Relaxed structures from a DFT study of Ni on Mo's site in free-standing monolayer 2H-MoTe2

They can include metastable forms and reference structures, such as a clean host or a free molecule. Learned potentials proposed many of the starting structures, and made any amorphous part.

A slab (Mo35NiTe72, charge +1, net moment 1 μB), relaxed in r2SCAN+rVV10:
108
Lattice="21.2375 0 0 -10.6187 18.3922 0 0 0 20" pbc="T T F"
Te 7.086 2.038 8.211
Te 10.619 2.046 8.194
Te 14.151 2.037 8.211
Te 3.557 2.054 8.189
Te 17.681 2.051 8.19
Te -1.767 5.144 8.155
Te 1.769 5.149 8.154
Te 5.308 5.119 8.212
Te 8.849 5.109 8.203
Te 12.388 5.109 8.204
Te 15.93 5.115 8.213
Te -3.546 8.179 8.202
Te 0 8.173 8.224
Te 3.545 8.182 8.203
Te 7.081 8.174 8.196
Te 10.618 8.174 8.204
Te 14.155 8.172 8.194
Te -5.309 11.233 8.201
Te -1.768 11.24 8.195
Te 1.767 11.241 8.197
Te 5.306 11.233 8.204
Te 8.839 11.236 8.212
Te 12.393 11.238 8.213
Te -7.05 14.291 8.155
Te -3.541 14.305 8.222
Te 0 14.301 8.196
Te 3.54 14.305 8.223
Te 7.048 14.288 8.162
Te 10.616 14.285 8.188
Te -5.276 17.35 8.152
Te -1.762 17.371 8.201
Te 1.763 17.37 8.203
Te 5.279 17.35 8.16
Te 0.004 2.019 8.386
Te -8.87 17.39 8.382
Te 8.88 17.39 8.386
Ni 0.007 0.005 10.006
Mo 3.703 0.025 10
Mo 10.618 0.01 9.998
Mo 17.548 0.022 10.004
Mo 5.312 3.067 9.999
Mo 8.858 3.062 9.998
Mo 12.381 3.061 9.998
Mo 15.924 3.062 10.001
Mo 1.874 3.196 10.002
Mo 19.362 3.19 10.003
Mo -3.513 6.135 10
Mo 0.001 6.091 10.001
Mo 3.515 6.138 10
Mo 7.081 6.14 9.999
Mo 10.618 6.131 9.998
Mo 14.157 6.14 9.998
Mo -1.784 9.206 9.998
Mo 1.783 9.206 9.999
Mo 5.318 9.191 10
Mo 8.842 9.191 9.999
Mo 12.395 9.189 9.998
Mo 15.917 9.19 9.997
Mo -3.538 12.245 9.997
Mo 3.536 12.247 10
Mo -7.063 12.283 9.998
Mo -0.002 12.261 9.998
Mo 7.061 12.277 10.002
Mo 10.614 12.26 10.001
Mo 8.796 15.186 10.004
Mo 12.439 15.178 10.001
Mo -5.342 15.348 9.998
Mo -1.755 15.332 9.997
Mo 1.755 15.331 9.999
Mo 5.337 15.343 10.003
Mo -3.547 18.366 9.998
Mo 3.545 18.368 10.001
Te 0.005 2.02 11.622
Te -8.867 17.389 11.623
Te 8.88 17.39 11.624
Te 7.087 2.037 11.785
Te 10.619 2.046 11.802
Te 14.149 2.038 11.789
Te 3.559 2.054 11.812
Te 17.679 2.053 11.815
Te -1.768 5.146 11.847
Te 5.309 5.118 11.787
Te 8.85 5.109 11.793
Te 12.388 5.109 11.792
Te 15.929 5.116 11.786
Te 1.77 5.15 11.848
Te -3.546 8.18 11.794
Te -0.001 8.175 11.774
Te 3.544 8.182 11.797
Te 7.082 8.173 11.803
Te 10.619 8.173 11.793
Te 14.155 8.173 11.802
Te -5.308 11.233 11.794
Te -1.769 11.241 11.8
Te 1.765 11.242 11.801
Te 5.305 11.232 11.797
Te 8.84 11.235 11.79
Te 12.395 11.237 11.785
Te -7.047 14.29 11.843
Te -3.54 14.304 11.773
Te -0.001 14.301 11.8
Te 3.538 14.304 11.779
Te 7.046 14.287 11.844
Te 10.618 14.284 11.816
Te -5.274 17.349 11.846
Te -1.762 17.37 11.794
Te 1.761 17.37 11.796
Te 5.277 17.35 11.845

A slab (Mo35NiTe72, charge +1, net moment 3 μB), relaxed in r2SCAN+rVV10:
108
Lattice="21.2375 0 0 -10.6187 18.3922 0 0 0 20" pbc="T T F"
Te 17.68 2.054 8.119
Te -1.778 5.162 8.118
Te 1.786 5.152 8.124
Te 7.05 14.269 8.124
Te 5.259 17.351 8.118
Te 3.569 2.018 8.189
Te 7.087 2.028 8.205
Te 10.614 2.043 8.176
Te 14.144 2.041 8.161
Te 0.02 2.13 8.168
Te 5.318 5.102 8.192
Te 8.853 5.104 8.185
Te 12.387 5.11 8.175
Te 15.924 5.123 8.161
Te -3.548 8.192 8.171
Te 0 8.187 8.179
Te 3.549 8.181 8.175
Te 7.088 8.17 8.173
Te 10.625 8.173 8.184
Te 14.157 8.178 8.176
Te -5.315 11.249 8.196
Te 1.763 11.243 8.171
Te 5.309 11.228 8.175
Te 8.86 11.236 8.193
Te 12.406 11.24 8.205
Te -1.777 11.251 8.181
Te -7.081 14.324 8.202
Te -3.564 14.319 8.232
Te -0.014 14.305 8.18
Te 3.528 14.298 8.179
Te 10.656 14.293 8.189
Te 8.784 17.31 8.168
Te -5.327 17.363 8.202
Te -1.78 17.371 8.196
Te 1.75 17.369 8.171
Te -9.049 17.487 8.585
Ni 20.737 0.289 9.776
Mo -1.794 3.134 9.907
Mo 15.93 3.065 9.938
Mo 5.327 15.334 9.95
Mo 7.008 18.379 9.906
Mo 10.619 0.007 9.98
Mo 5.317 3.059 9.995
Mo 8.86 3.062 9.986
Mo 12.388 3.063 9.967
Mo 1.87 3.159 9.95
Mo -3.53 6.137 9.955
Mo 0.003 6.111 9.95
Mo 3.527 6.134 9.97
Mo 7.086 6.137 9.978
Mo 10.623 6.128 9.977
Mo 14.161 6.133 9.967
Mo -1.778 9.203 9.97
Mo 1.779 9.203 9.968
Mo 5.321 9.19 9.973
Mo 8.847 9.187 9.978
Mo 12.397 9.189 9.986
Mo 15.922 9.192 9.98
Mo -3.541 12.249 9.994
Mo 3.538 12.25 9.968
Mo -7.066 12.276 10.007
Mo -0.001 12.262 9.978
Mo 7.07 12.271 9.969
Mo 10.629 12.258 9.994
Mo 8.818 15.194 9.95
Mo -1.76 15.334 9.994
Mo 1.759 15.33 9.97
Mo -5.35 15.351 10.033
Mo -3.546 18.373 10.007
Mo 3.54 18.38 9.955
Mo 3.67 0.034 10.077
Mo 12.425 15.198 10.077
Te 0.026 1.979 11.581
Te 8.916 17.38 11.58
Te 14.171 2.041 11.746
Te 17.712 2.035 11.711
Te 15.937 5.099 11.746
Te 0 8.168 11.746
Te 3.546 14.308 11.746
Te 7.096 2.046 11.787
Te 10.633 2.047 11.779
Te 3.55 2.093 11.823
Te -1.767 5.107 11.756
Te 1.762 5.141 11.787
Te 5.313 5.124 11.769
Te 8.856 5.111 11.775
Te 12.397 5.104 11.766
Te -3.537 8.167 11.765
Te 3.543 8.178 11.766
Te 7.082 8.173 11.779
Te 10.62 8.168 11.776
Te 14.163 8.16 11.779
Te -5.301 11.221 11.791
Te -1.761 11.233 11.781
Te 1.772 11.239 11.771
Te 5.308 11.235 11.766
Te 8.838 11.229 11.768
Te 12.395 11.224 11.787
Te -3.53 14.3 11.783
Te 0.01 14.301 11.781
Te 7.048 14.296 11.787
Te 10.581 14.271 11.822
Te -1.749 17.372 11.791
Te 1.778 17.372 11.765
Te 5.312 17.369 11.756
Te -7.04 14.263 11.882
Te -8.701 17.286 11.863
Te -5.253 17.358 11.882

A slab (Mo35NiTe72, charge +2, net moment 2 μB), relaxed in HSE06:
108
Lattice="21.0747 0 0 -10.5374 18.2512 0 0 0 20" pbc="T T F"
Te 3.566 2.045 8.181
Te 7.045 2.029 8.22
Te 10.537 2.037 8.198
Te 14.029 2.029 8.22
Te 17.509 2.045 8.181
Te -1.756 5.068 8.157
Te 1.756 5.068 8.156
Te 5.275 5.09 8.216
Te 8.785 5.08 8.21
Te 12.289 5.08 8.21
Te 15.799 5.09 8.216
Te -3.518 8.107 8.211
Te 0 8.08 8.24
Te 3.518 8.107 8.21
Te 7.033 8.12 8.199
Te 10.537 8.123 8.211
Te 14.042 8.12 8.199
Te -5.268 11.147 8.212
Te -1.753 11.143 8.204
Te 1.753 11.143 8.204
Te 5.268 11.147 8.212
Te 8.779 11.164 8.214
Te 12.295 11.164 8.214
Te -6.996 14.187 8.176
Te -3.508 14.191 8.228
Te 0 14.184 8.205
Te 3.508 14.191 8.228
Te 6.996 14.186 8.176
Te 10.537 14.21 8.203
Te -5.214 17.219 8.157
Te -1.741 17.237 8.208
Te 1.74 17.237 8.208
Te 5.214 17.219 8.157
Te -8.734 17.268 8.338
Te 8.733 17.267 8.337
Te 0 1.882 8.444
Mo 10.537 0.017 10
Mo 3.699 0.053 9.999
Mo 17.376 0.053 10
Mo 8.797 3.047 10
Mo 12.277 3.047 10
Mo 1.879 3.126 10
Mo 5.282 3.058 10
Mo 15.792 3.057 10
Mo 19.195 3.126 10
Mo 0 5.993 10
Mo -3.483 6.072 10
Mo 3.483 6.072 10
Mo 7.031 6.104 9.999
Mo 10.537 6.096 9.999
Mo 14.044 6.104 10
Mo -1.771 9.121 10
Mo 1.771 9.121 10
Mo 5.282 9.117 9.999
Mo 8.776 9.136 9.999
Mo 12.299 9.136 9.999
Mo 15.792 9.117 10
Mo -3.508 12.15 10
Mo 3.508 12.15 9.999
Mo -7.019 12.192 9.999
Mo 0 12.157 10
Mo 7.019 12.191 9.999
Mo 10.537 12.185 9.999
Mo -8.722 15.147 9.999
Mo 8.722 15.148 9.999
Mo -5.292 15.232 9.999
Mo -1.74 15.213 10
Mo 1.74 15.213 10
Mo 5.291 15.232 9.999
Ni 10.536 17.966 10
Mo -3.509 18.228 10
Mo 3.509 18.228 10
Te 0 1.881 11.556
Te -8.734 17.268 11.661
Te 8.733 17.267 11.662
Te 3.566 2.044 11.819
Te 7.046 2.029 11.78
Te 10.537 2.037 11.801
Te 14.029 2.029 11.78
Te 17.509 2.044 11.819
Te -1.756 5.068 11.844
Te 1.756 5.068 11.843
Te 5.275 5.091 11.784
Te 8.785 5.08 11.789
Te 12.289 5.08 11.789
Te 15.799 5.09 11.784
Te -3.518 8.107 11.789
Te 0 8.08 11.76
Te 3.518 8.107 11.789
Te 7.033 8.12 11.799
Te 10.537 8.124 11.788
Te 14.042 8.12 11.8
Te -5.268 11.147 11.787
Te -1.753 11.143 11.795
Te 1.753 11.143 11.795
Te 5.268 11.147 11.787
Te 8.78 11.164 11.785
Te 12.295 11.164 11.785
Te -6.996 14.187 11.823
Te -3.508 14.191 11.771
Te 0 14.185 11.794
Te 3.508 14.191 11.771
Te 6.996 14.186 11.823
Te 10.537 14.21 11.795
Te -5.214 17.219 11.842
Te -1.741 17.237 11.792
Te 1.74 17.237 11.792
Te 5.214 17.219 11.842

A slab (Mo35NiTe72, charge +2), relaxed in HSE06:
108
Lattice="21.0747 0 0 -10.5374 18.2512 0 0 0 20" pbc="T T F"
Te 3.514 2.02 8.191
Te 7.024 2.025 8.205
Te 10.524 2.034 8.203
Te 14.012 2.03 8.228
Te 17.474 2.08 8.153
Te -1.776 5.077 8.178
Te 1.736 5.056 8.166
Te 5.26 5.063 8.22
Te 8.771 5.073 8.215
Te 12.275 5.08 8.201
Te 15.785 5.103 8.227
Te -3.519 8.121 8.197
Te -0.004 8.089 8.238
Te 3.515 8.097 8.222
Te 7.024 8.112 8.193
Te 10.53 8.119 8.215
Te 14.038 8.12 8.203
Te -5.261 11.143 8.215
Te -1.744 11.149 8.208
Te 1.765 11.149 8.199
Te 5.283 11.159 8.222
Te 8.782 11.164 8.221
Te 12.297 11.155 8.205
Te -6.975 14.161 8.178
Te -3.493 14.185 8.213
Te 0.011 14.189 8.208
Te 3.532 14.211 8.239
Te 7.028 14.22 8.163
Te 10.545 14.196 8.191
Te -5.216 17.212 8.179
Te -1.743 17.237 8.215
Te 1.746 17.239 8.197
Te 5.256 17.252 8.178
Te -8.716 17.197 8.294
Te -0.068 1.928 8.397
Te 8.838 17.345 8.401
Mo 10.545 0.01 10
Mo 17.423 0.138 10
Mo 5.264 3.021 10
Mo 8.765 3.034 10
Mo 1.806 3.09 10
Mo 12.257 3.062 10
Mo 15.781 3.058 10
Mo 19.131 3.096 10
Mo 0.004 6.01 10
Mo 3.47 6.042 10
Mo -3.496 6.115 10
Mo 7.013 6.099 10
Mo 10.53 6.088 10
Mo 14.014 6.106 10
Mo -1.779 9.125 10
Mo 1.767 9.132 10
Mo 5.292 9.112 10
Mo 8.761 9.128 10
Mo 12.293 9.143 10
Mo 15.801 9.115 10
Mo -7.024 12.175 10
Mo -3.502 12.161 10
Mo 0.017 12.159 10
Mo 3.514 12.156 10
Mo 7.04 12.227 10
Mo 10.554 12.181 10
Mo -8.719 15.114 10
Mo 8.764 15.135 10
Mo -5.265 15.207 10
Mo -1.745 15.204 10
Mo 1.746 15.231 10
Mo 5.34 15.244 10
Ni -10.317 18.131 10
Mo -6.916 18.243 10
Mo -3.518 18.247 10
Mo 3.496 18.221 10
Te -0.068 1.929 11.603
Te 8.838 17.345 11.6
Te -8.717 17.198 11.706
Te 3.514 2.02 11.809
Te 7.025 2.025 11.794
Te 10.524 2.034 11.796
Te 14.012 2.03 11.772
Te 17.474 2.081 11.847
Te -1.776 5.077 11.822
Te 1.736 5.056 11.834
Te 5.26 5.063 11.779
Te 8.771 5.073 11.785
Te 12.275 5.08 11.799
Te 15.785 5.103 11.772
Te -3.519 8.121 11.803
Te -0.004 8.09 11.761
Te 3.515 8.097 11.778
Te 7.024 8.112 11.807
Te 10.53 8.119 11.785
Te 14.038 8.12 11.796
Te -5.261 11.143 11.785
Te -1.744 11.149 11.791
Te 1.765 11.149 11.801
Te 5.283 11.159 11.778
Te 8.782 11.164 11.779
Te 12.297 11.155 11.794
Te -6.975 14.161 11.822
Te -3.493 14.185 11.787
Te 0.011 14.189 11.791
Te 3.532 14.211 11.76
Te 7.028 14.219 11.837
Te 10.545 14.196 11.809
Te -5.215 17.212 11.821
Te -1.743 17.237 11.785
Te 1.746 17.239 11.803
Te 5.256 17.252 11.822

A slab (Mo35NiTe72, charge +2), relaxed in HSE06:
108
Lattice="21.0747 0 0 -10.5374 18.2512 0 0 0 20" pbc="T T F"
Te 3.567 2.044 8.182
Te 7.047 2.029 8.219
Te 10.537 2.037 8.198
Te 14.027 2.029 8.218
Te 17.507 2.044 8.181
Te -1.755 5.068 8.155
Te 1.755 5.068 8.155
Te 5.275 5.091 8.216
Te 8.785 5.081 8.21
Te 12.289 5.081 8.211
Te 15.799 5.091 8.216
Te -3.518 8.107 8.211
Te 0 8.08 8.241
Te 3.518 8.107 8.211
Te 7.033 8.12 8.2
Te 10.537 8.124 8.212
Te 14.041 8.12 8.2
Te -5.269 11.147 8.213
Te -1.753 11.143 8.205
Te 1.753 11.143 8.204
Te 5.268 11.147 8.212
Te 8.78 11.164 8.214
Te 12.295 11.164 8.215
Te -6.997 14.187 8.178
Te -3.508 14.191 8.228
Te -0.001 14.184 8.205
Te 3.507 14.191 8.226
Te 6.996 14.187 8.177
Te 10.538 14.209 8.204
Te -5.214 17.218 8.158
Te -1.741 17.237 8.208
Te 1.74 17.236 8.208
Te 5.212 17.218 8.156
Te -8.735 17.268 8.336
Te 8.735 17.269 8.336
Te 0.001 1.88 8.445
Mo 10.537 0.017 10
Mo 3.697 0.05 10
Mo 17.376 0.05 9.998
Mo 8.797 3.047 10
Mo 12.277 3.047 10
Mo 1.88 3.129 10
Mo 5.285 3.058 10
Mo 15.789 3.056 9.999
Mo 19.194 3.128 10
Mo 0 5.99 10
Mo -3.481 6.071 10
Mo 3.481 6.071 10
Mo 7.03 6.105 10
Mo 10.537 6.096 10
Mo 14.044 6.105 10
Mo -1.772 9.121 10
Mo 1.772 9.121 10
Mo 5.282 9.116 10
Mo 8.776 9.137 10
Mo 12.299 9.136 10
Mo 15.792 9.116 10
Mo 3.508 12.15 10
Mo -7.019 12.191 10
Mo -3.508 12.15 10
Mo 0 12.157 10
Mo 7.019 12.191 9.999
Mo 10.537 12.185 10
Mo -8.725 15.15 10
Mo 8.724 15.15 9.999
Mo -5.29 15.232 10
Mo -1.741 15.212 10
Mo 1.74 15.212 9.999
Mo 5.289 15.232 9.999
Ni 10.538 17.965 9.999
Mo -3.509 18.229 10
Mo 3.509 18.229 9.999
Te 0 1.879 11.555
Te -8.735 17.269 11.664
Te 8.734 17.269 11.662
Te 3.567 2.044 11.818
Te 7.047 2.029 11.78
Te 10.537 2.037 11.801
Te 14.028 2.029 11.78
Te 17.507 2.043 11.817
Te -1.755 5.068 11.845
Te 1.755 5.068 11.845
Te 5.275 5.09 11.784
Te 8.785 5.081 11.79
Te 12.289 5.08 11.789
Te 15.799 5.09 11.783
Te -3.518 8.106 11.789
Te 0 8.079 11.759
Te 3.518 8.107 11.789
Te 7.033 8.12 11.8
Te 10.537 8.124 11.789
Te 14.041 8.12 11.801
Te -5.269 11.147 11.788
Te -1.753 11.143 11.796
Te 1.753 11.143 11.796
Te 5.268 11.147 11.787
Te 8.779 11.164 11.785
Te 12.295 11.164 11.786
Te -6.997 14.187 11.822
Te -3.508 14.191 11.772
Te 0 14.184 11.795
Te 3.508 14.191 11.772
Te 6.996 14.188 11.821
Te 10.537 14.209 11.796
Te -5.214 17.219 11.842
Te -1.741 17.237 11.791
Te 1.74 17.237 11.791
Te 5.213 17.218 11.841

A slab (Mo35NiTe72, charge +1, net moment 3 μB), relaxed in HSE06:
108
Lattice="21.0747 0 0 -10.5374 18.2512 0 0 0 20" pbc="T T F"
Te 17.548 2.037 8.132
Te -1.765 5.127 8.128
Te 1.773 5.12 8.131
Te 6.989 14.155 8.13
Te 5.215 17.217 8.127
Te 3.545 2.013 8.198
Te 7.036 2.013 8.212
Te 10.534 2.028 8.184
Te 14.037 2.024 8.171
Te 0.023 2.119 8.18
Te 5.278 5.069 8.2
Te 8.786 5.066 8.193
Te 12.293 5.07 8.184
Te 15.804 5.084 8.171
Te -3.522 8.133 8.179
Te -0.001 8.127 8.189
Te 3.52 8.123 8.183
Te 7.032 8.108 8.182
Te 10.544 8.11 8.193
Te 14.048 8.114 8.184
Te 5.263 11.141 8.183
Te 8.787 11.147 8.2
Te -5.275 11.162 8.202
Te -1.765 11.167 8.188
Te 1.747 11.159 8.18
Te 12.312 11.151 8.211
Te -7.028 14.212 8.201
Te -3.54 14.212 8.239
Te -0.016 14.197 8.188
Te 3.499 14.189 8.188
Te 10.567 14.174 8.197
Te -5.284 17.232 8.202
Te -1.766 17.239 8.202
Te 1.733 17.235 8.179
Te 8.715 17.171 8.18
Te -8.979 17.352 8.582
Ni 20.562 0.298 9.788
Mo 15.809 3.04 9.94
Mo -1.776 3.117 9.911
Mo 6.95 18.232 9.91
Mo 10.536 0.008 9.98
Mo 5.282 3.04 9.994
Mo 8.793 3.038 9.986
Mo 12.294 3.038 9.969
Mo 1.855 3.145 9.952
Mo -3.501 6.095 9.957
Mo 0.003 6.067 9.953
Mo 3.499 6.094 9.971
Mo 7.032 6.092 9.979
Mo 10.542 6.081 9.978
Mo 14.053 6.085 9.969
Mo -1.766 9.136 9.971
Mo 1.764 9.136 9.97
Mo 5.278 9.12 9.974
Mo 8.778 9.116 9.979
Mo 12.303 9.117 9.986
Mo 15.799 9.123 9.981
Mo -7.011 12.183 10.006
Mo -3.516 12.156 9.993
Mo -0.004 12.17 9.978
Mo 3.507 12.156 9.97
Mo 7.008 12.174 9.971
Mo 10.547 12.156 9.994
Mo 8.741 15.071 9.951
Mo -5.317 15.237 10.029
Mo -1.748 15.219 9.993
Mo 1.742 15.213 9.971
Mo 5.285 15.215 9.952
Mo -3.518 18.231 10.006
Mo 3.509 18.236 9.956
Mo 3.645 0.035 10.07
Mo 12.331 15.077 10.069
Te 0.024 1.979 11.587
Te 8.836 17.24 11.585
Te 14.064 2.024 11.74
Te 17.577 2.019 11.704
Te 15.817 5.06 11.74
Te -0.002 8.108 11.74
Te 3.515 14.199 11.74
Te 7.044 2.029 11.779
Te 10.552 2.032 11.772
Te 3.526 2.084 11.81
Te -1.755 5.074 11.753
Te 1.75 5.108 11.785
Te 5.272 5.089 11.762
Te 8.788 5.073 11.769
Te 12.302 5.065 11.76
Te -3.512 8.108 11.76
Te 3.514 8.12 11.762
Te 7.027 8.111 11.774
Te 10.539 8.105 11.769
Te 14.054 8.097 11.773
Te -5.26 11.136 11.784
Te 5.262 11.148 11.762
Te 8.766 11.141 11.762
Te 12.302 11.137 11.779
Te -1.751 11.15 11.774
Te 1.754 11.155 11.766
Te -3.509 14.194 11.772
Te 0.006 14.193 11.774
Te 6.988 14.182 11.784
Te 10.496 14.156 11.809
Te -8.65 17.162 11.833
Te -1.737 17.239 11.784
Te 1.76 17.239 11.759
Te 5.266 17.234 11.752
Te -6.99 14.156 11.873
Te -5.217 17.227 11.873

A slab (Mo35NiTe72, charge +1, net moment 1 μB), relaxed in HSE06:
108
Lattice="21.0747 0 0 -10.5374 18.2512 0 0 0 20" pbc="T T F"
Te 3.531 2.038 8.2
Te 7.032 2.021 8.22
Te 10.538 2.031 8.201
Te 14.043 2.02 8.22
Te 17.545 2.038 8.202
Te -1.755 5.112 8.16
Te 1.756 5.112 8.16
Te 5.267 5.082 8.216
Te 8.781 5.069 8.213
Te 12.294 5.068 8.213
Te 15.808 5.081 8.217
Te -3.517 8.121 8.209
Te 0 8.113 8.23
Te 3.518 8.121 8.209
Te 7.028 8.109 8.203
Te 10.538 8.11 8.212
Te 14.047 8.109 8.203
Te -5.263 11.144 8.208
Te 5.263 11.144 8.208
Te 8.77 11.148 8.22
Te 12.304 11.147 8.219
Te -1.753 11.156 8.204
Te 1.752 11.156 8.204
Te -6.989 14.174 8.159
Te -3.513 14.196 8.233
Te 0 14.192 8.204
Te 3.512 14.195 8.233
Te 6.988 14.174 8.16
Te 10.537 14.17 8.2
Te -5.236 17.215 8.158
Te -1.747 17.238 8.209
Te 1.747 17.237 8.21
Te 5.235 17.214 8.159
Te 0 2 8.385
Te -8.804 17.246 8.384
Te 8.804 17.246 8.386
Mo 3.674 0.018 10
Mo 10.537 0.013 9.999
Mo 17.399 0.018 10.001
Mo 8.791 3.036 9.999
Mo 12.284 3.036 10
Mo 15.801 3.049 10
Mo 5.274 3.05 9.999
Mo 1.848 3.173 9.999
Mo 19.228 3.173 10
Mo -3.488 6.095 9.999
Mo 0 6.051 9.999
Mo 3.489 6.095 9.999
Mo 7.025 6.092 9.999
Mo 10.538 6.083 9.999
Mo 14.051 6.092 9.999
Mo -1.768 9.137 9.999
Mo 1.768 9.137 9.999
Mo 5.279 9.121 9.999
Mo 8.773 9.118 10
Mo 12.302 9.118 10
Mo 15.796 9.121 9.999
Mo -3.51 12.15 9.999
Mo 3.51 12.149 10
Mo -7.002 12.183 10
Mo 0 12.168 9.999
Mo 7.001 12.183 10
Mo 10.538 12.158 10
Mo 8.716 15.056 10.001
Mo 12.358 15.056 10
Mo -5.303 15.228 9.999
Mo -1.739 15.215 9.999
Mo 1.739 15.215 10
Mo 5.302 15.227 10
Ni -10.537 18.249 10.002
Mo -3.519 18.222 9.999
Mo 3.519 18.222 10
Te 0 2.002 11.615
Te -8.803 17.246 11.618
Te 8.803 17.246 11.618
Te 3.531 2.039 11.798
Te 7.032 2.021 11.778
Te 10.537 2.031 11.798
Te 14.043 2.021 11.779
Te 17.545 2.039 11.799
Te -1.755 5.113 11.839
Te 1.756 5.112 11.838
Te 5.267 5.082 11.782
Te 8.781 5.069 11.786
Te 12.294 5.069 11.786
Te 15.809 5.082 11.781
Te -3.517 8.121 11.789
Te 0 8.113 11.768
Te 3.517 8.121 11.789
Te 7.028 8.109 11.796
Te 10.538 8.11 11.787
Te 14.047 8.109 11.796
Te -5.263 11.144 11.79
Te 5.263 11.144 11.791
Te 8.77 11.147 11.78
Te 12.305 11.147 11.78
Te -1.753 11.156 11.794
Te 1.752 11.155 11.794
Te -6.989 14.174 11.84
Te -3.513 14.196 11.766
Te -0.001 14.192 11.795
Te 3.512 14.195 11.767
Te 6.988 14.173 11.841
Te 10.538 14.17 11.801
Te -5.235 17.215 11.84
Te -1.747 17.238 11.789
Te 1.746 17.237 11.79
Te 5.235 17.214 11.842

A slab (Mo35NiTe72, net moment 2 μB), relaxed in HSE06:
108
Lattice="21.0747 0 0 -10.5374 18.2512 0 0 0 20" pbc="T T F"
Te 1.762 5.141 8.149
Te 6.94 14.147 8.124
Te -6.962 14.172 8.125
Te 3.539 2.043 8.217
Te 7.034 2.018 8.225
Te 10.543 2.03 8.208
Te 14.051 2.018 8.216
Te 17.57 2.028 8.209
Te -1.745 5.103 8.177
Te 5.267 5.088 8.223
Te 8.783 5.069 8.215
Te 12.297 5.068 8.215
Te 15.813 5.069 8.224
Te -3.513 8.113 8.211
Te -0.001 8.122 8.23
Te 3.516 8.13 8.206
Te 7.028 8.113 8.204
Te 10.54 8.118 8.223
Te 14.05 8.107 8.202
Te -5.264 11.143 8.221
Te 5.254 11.14 8.216
Te -1.754 11.154 8.202
Te 1.746 11.155 8.204
Te 8.767 11.157 8.215
Te 12.304 11.16 8.219
Te -3.501 14.191 8.231
Te -0.002 14.188 8.206
Te 3.491 14.187 8.223
Te -5.23 17.207 8.162
Te -1.742 17.235 8.209
Te 1.748 17.235 8.211
Te 5.235 17.206 8.181
Te 10.535 14.21 8.266
Te 0.041 2.028 8.357
Te 8.791 17.196 8.359
Te -8.857 17.279 8.427
Mo 3.68 -0.001 10
Mo 10.541 0.007 10
Ni 20.924 0.086 10
Mo 8.796 3.038 10
Mo 12.298 3.035 10
Mo 15.808 3.03 10
Mo -1.802 3.14 10
Mo 5.288 3.058 10
Mo 1.853 3.224 10
Mo -3.483 6.087 10
Mo 0.004 6.07 10
Mo 3.488 6.117 10
Mo 7.031 6.1 10
Mo 10.54 6.081 10
Mo 14.052 6.091 10
Mo -1.769 9.14 10
Mo 1.768 9.142 10
Mo 5.274 9.116 10
Mo 8.766 9.131 10
Mo 12.315 9.128 10
Mo 15.799 9.106 10
Mo 10.531 12.137 10
Mo -7.007 12.202 10
Mo -3.499 12.15 10
Mo -0.004 12.163 10
Mo 3.494 12.153 10
Mo 6.995 12.184 10
Mo 8.587 15.05 10
Mo -8.609 15.074 10
Mo -5.289 15.205 10
Mo -1.734 15.214 10
Mo 1.737 15.21 10
Mo 5.271 15.191 10
Mo -3.507 18.213 10
Mo 3.513 18.231 10
Mo 6.906 18.241 10
Te 0.04 2.028 11.643
Te 8.791 17.196 11.641
Te -8.858 17.279 11.573
Te 10.535 14.21 11.734
Te 3.539 2.043 11.784
Te 7.034 2.018 11.776
Te 10.543 2.03 11.793
Te 14.052 2.018 11.785
Te 17.57 2.027 11.791
Te -1.745 5.103 11.823
Te 5.267 5.088 11.777
Te 8.783 5.069 11.786
Te 12.297 5.068 11.785
Te 15.813 5.068 11.776
Te -3.513 8.113 11.79
Te -0.001 8.122 11.771
Te 3.516 8.13 11.794
Te 7.028 8.113 11.797
Te 10.539 8.118 11.778
Te 14.05 8.107 11.798
Te -5.264 11.142 11.779
Te 5.254 11.14 11.784
Te -1.754 11.153 11.799
Te 1.746 11.155 11.797
Te 8.766 11.157 11.785
Te 12.304 11.16 11.782
Te -3.501 14.191 11.77
Te -0.002 14.188 11.795
Te 3.491 14.187 11.777
Te -5.23 17.207 11.839
Te -1.742 17.235 11.791
Te 1.748 17.235 11.789
Te 5.236 17.206 11.819
Te 1.762 5.141 11.851
Te 6.94 14.147 11.876
Te -6.962 14.172 11.876
